Relaxed surfaces of Ti2C (I41/amd)

Miller indices refer to the conventional cell with roughly a = 4.3 Å, c = 8.8 Å. A slab's termination, or an adsorbate's site, needn't be the most stable one. Unless it was free, the lattice is the bulk crystal's, which may come from another functional.

A (001) slab (6 C and 12 Ti atoms), relaxed in r2SCAN:
18
Lattice="4.2375 0 0 0 4.2375 0 0 0 26.1088" pbc="T T F"
C 2.119 3.178 7.354
Ti 0 3.178 7.531
Ti 2.119 1.059 7.667
Ti 2.119 3.178 9.599
C 2.119 1.059 9.723
Ti 0 1.059 9.807
Ti 2.119 1.059 11.789
C 0 1.059 11.957
Ti 0 3.178 12.068
Ti 0 1.059 14.041
C 0 3.178 14.151
Ti 2.119 3.178 14.319
Ti 0 3.178 16.302
C 2.119 3.178 16.386
Ti 2.119 1.059 16.51
Ti 2.119 3.178 18.442
Ti 0 1.059 18.577
C 2.119 1.059 18.755

A (101) slab (8 C and 16 Ti atoms), relaxed in r2SCAN:
24
Lattice="4.2375 0 0 -2.1187 4.9372 0 0 0 28.9413" pbc="T T F"
Ti 1.059 2.12 7.477
C 1.059 3.946 8.165
Ti -1.059 3.948 8.478
Ti 3.178 0.871 9.154
C 1.059 0.998 9.176
Ti 1.059 2.901 10.151
Ti 1.059 0.222 11.169
C 1.059 2.118 12.092
Ti 3.178 2.241 12.109
Ti 1.059 4.015 12.989
C -1.059 4.128 13.03
Ti 1.059 1.083 13.933
Ti -1.059 3.336 15.008
C 1.059 0.291 15.911
Ti 3.178 0.404 15.952
Ti 1.059 2.178 16.832
C 3.178 2.301 16.85
Ti -1.059 4.197 17.772
Ti 3.178 1.518 18.79
C -1.059 3.421 19.765
Ti 1.059 3.548 19.787
Ti 1.059 0.471 20.463
C 3.178 0.473 20.776
Ti 3.178 2.299 21.464
